Relaxed structures: Pm-3m NiAl(110) on P63/mmc Ru(10-10)

6 cells of NiAl(110) on 6 of Ru(10-10), with [1-10] along [1-210]; the film is strained by +0.2% and −0.4% in the plane and +0.3% along its normal. The learned potential PET-MAD placed the film on the substrate, for up to three pairs of terminations. DFT then relaxed up to 6 Å on each side of the interface, with the rest of the substrate held and the rest of the film rigid, and the same atoms of each slab alone.

The interface (36 Al, 36 Ni and 60 Ru atoms), relaxed in r2SCAN+rVV10:
132
Lattice="8.0975 0 0 0 8.5338 0 0 0 35.84" pbc="T T F"
Ru 0.001 3.196 6.904
Ru 2.7 3.196 6.904
Ru 5.399 3.196 6.904
Ru 0.001 7.463 6.904
Ru 2.7 7.463 6.904
Ru 5.399 7.463 6.904
Ru 1.352 1.063 7.566
Ru 4.051 1.063 7.566
Ru 6.75 1.063 7.566
Ru 1.352 5.33 7.566
Ru 4.051 5.33 7.566
Ru 6.75 5.33 7.566
Ru 1.349 3.199 9.09
Ru 4.048 3.199 9.09
Ru 6.747 3.199 9.09
Ru 1.349 7.466 9.09
Ru 4.048 7.466 9.09
Ru 6.747 7.466 9.09
Ru 0 1.065 9.859
Ru 2.699 1.065 9.859
Ru 5.398 1.065 9.859
Ru 0 5.332 9.859
Ru 2.699 5.332 9.859
Ru 5.398 5.332 9.859
Ru 2.698 3.2 11.444
Ru 5.397 3.2 11.444
Ru 8.097 3.2 11.444
Ru 2.698 7.466 11.444
Ru 5.397 7.466 11.444
Ru 8.097 7.466 11.444
Ru 1.357 1.066 12.213
Ru 4.048 1.067 12.208
Ru 6.74 1.066 12.213
Ru 1.355 5.333 12.213
Ru 4.048 5.333 12.2
Ru 6.741 5.333 12.213
Ru 1.357 3.199 13.791
Ru 4.049 3.2 13.79
Ru 6.74 3.2 13.791
Ru 1.358 7.468 13.792
Ru 4.049 7.467 13.788
Ru 6.739 7.468 13.792
Ru 0 1.068 14.469
Ru 0 5.335 14.509
Ru 2.716 5.334 14.54
Ru 5.38 5.334 14.541
Ru 2.704 1.067 14.561
Ru 5.394 1.067 14.561
Ru 0 3.174 16.068
Ru 2.722 3.204 16.105
Ru 5.376 3.204 16.105
Ru 0 7.496 16.072
Ru 2.725 7.466 16.103
Ru 5.372 7.466 16.104
Ru 1.315 5.336 16.74
Ru 6.782 5.336 16.74
Ru 1.267 1.066 16.782
Ru 4.05 1.073 16.838
Ru 6.832 1.066 16.782
Ru 4.047 5.33 16.881
Ni 4.052 2.915 18.539
Ni 4.052 7.796 18.563
Ni 0.004 2.358 18.743
Al 1.941 3.903 18.671
Al 6.165 3.9 18.671
Al 1.932 6.814 18.651
Al 6.175 6.816 18.652
Ni 0.004 8.355 18.755
Al 2.339 1.095 18.883
Al 5.765 1.095 18.884
Ni 0.004 5.352 18.955
Ni 4.058 5.36 19.153
Al 0.006 1.091 20.821
Ni 2.025 2.511 20.787
Ni 6.084 2.51 20.788
Al 0.006 3.889 20.809
Ni 2.004 5.359 20.807
Ni 6.105 5.359 20.808
Al 0.006 6.824 20.806
Ni 2.024 8.201 20.78
Ni 6.084 8.201 20.781
Al 4.053 1.087 20.881
Al 4.054 3.859 20.871
Al 4.054 6.853 20.879
Al 2.024 1.089 22.841
Al 6.085 1.089 22.841
Ni 0.006 2.511 22.848
Al 2.025 3.931 22.842
Al 6.085 3.931 22.843
Ni 0.005 5.358 22.821
Ni 4.055 5.356 22.836
Al 2.024 6.784 22.842
Al 6.085 6.784 22.843
Ni 0.006 8.202 22.847
Ni 4.055 2.51 22.876
Ni 4.055 8.204 22.88
Al 0.006 1.09 24.871
Al 4.055 1.09 24.871
Ni 2.03 2.512 24.88
Ni 6.079 2.512 24.88
Al 0.006 3.935 24.871
Al 4.055 3.935 24.871
Ni 2.03 5.357 24.88
Ni 6.079 5.357 24.88
Al 0.006 6.779 24.871
Al 4.055 6.779 24.871
Ni 2.03 8.201 24.88
Ni 6.079 8.201 24.88
Al 2.031 1.09 26.906
Al 6.079 1.09 26.906
Ni 0.006 2.512 26.852
Ni 4.055 2.512 26.852
Al 2.031 3.935 26.906
Al 6.079 3.935 26.906
Ni 0.006 5.356 26.852
Ni 4.055 5.356 26.852
Al 2.031 6.78 26.906
Al 6.079 6.78 26.906
Ni 0.006 8.201 26.852
Ni 4.055 8.201 26.852
Ni 2.03 2.513 28.833
Ni 6.079 2.513 28.833
Ni 2.03 5.357 28.833
Ni 6.079 5.357 28.833
Ni 2.03 8.202 28.833
Ni 6.079 8.202 28.833
Al 0.006 1.091 28.971
Al 4.055 1.091 28.971
Al 0.006 3.936 28.971
Al 4.055 3.936 28.971
Al 0.006 6.78 28.971
Al 4.055 6.78 28.971

The strained slab of Pm-3m NiAl(110) alone (36 Al and 36 Ni atoms), relaxed in r2SCAN+rVV10:
72
Lattice="8.0975 0 0 0 8.5338 0 0 0 24" pbc="T T F"
Al 2.031 1.095 6.856
Al 6.08 1.095 6.856
Al 2.031 3.94 6.856
Al 6.08 3.94 6.856
Al 2.031 6.784 6.856
Al 6.08 6.784 6.856
Ni 0.007 2.518 7.051
Ni 4.056 2.518 7.051
Ni 0.007 5.362 7.051
Ni 4.056 5.362 7.051
Ni 0.007 8.207 7.051
Ni 4.056 8.207 7.051
Al 0.007 1.095 8.959
Al 4.056 1.095 8.959
Ni 2.031 2.518 8.975
Ni 6.08 2.518 8.975
Al 0.007 3.94 8.959
Al 4.056 3.94 8.959
Ni 2.031 5.362 8.975
Ni 6.08 5.362 8.975
Al 0.007 6.784 8.959
Al 4.056 6.784 8.959
Ni 2.031 8.207 8.975
Ni 6.08 8.207 8.975
Al 2.032 1.095 10.986
Al 6.08 1.095 10.986
Ni 0.007 2.518 10.968
Ni 4.056 2.518 10.968
Al 2.032 3.94 10.986
Al 6.08 3.94 10.986
Ni 0.007 5.362 10.968
Ni 4.056 5.362 10.968
Al 2.032 6.784 10.986
Al 6.08 6.784 10.986
Ni 0.007 8.207 10.968
Ni 4.056 8.207 10.968
Al 0.007 1.095 13.005
Al 4.056 1.095 13.005
Ni 2.032 2.517 13.013
Ni 6.08 2.517 13.013
Al 0.007 3.94 13.005
Al 4.056 3.94 13.005
Ni 2.032 5.362 13.013
Ni 6.08 5.362 13.013
Al 0.007 6.784 13.005
Al 4.056 6.784 13.005
Ni 2.032 8.206 13.013
Ni 6.08 8.206 13.013
Al 2.032 1.095 15.039
Al 6.081 1.095 15.039
Ni 0.008 2.517 14.985
Ni 4.057 2.517 14.985
Al 2.032 3.94 15.039
Al 6.081 3.94 15.039
Ni 0.008 5.362 14.985
Ni 4.057 5.362 14.985
Al 2.032 6.785 15.039
Al 6.081 6.785 15.039
Ni 0.008 8.206 14.985
Ni 4.057 8.206 14.985
Ni 2.032 2.518 16.966
Ni 6.08 2.518 16.966
Ni 2.032 5.362 16.966
Ni 6.08 5.362 16.966
Ni 2.032 8.207 16.966
Ni 6.08 8.207 16.966
Al 0.008 1.096 17.105
Al 4.056 1.096 17.105
Al 0.008 3.941 17.105
Al 4.056 3.941 17.105
Al 0.008 6.785 17.105
Al 4.056 6.785 17.105
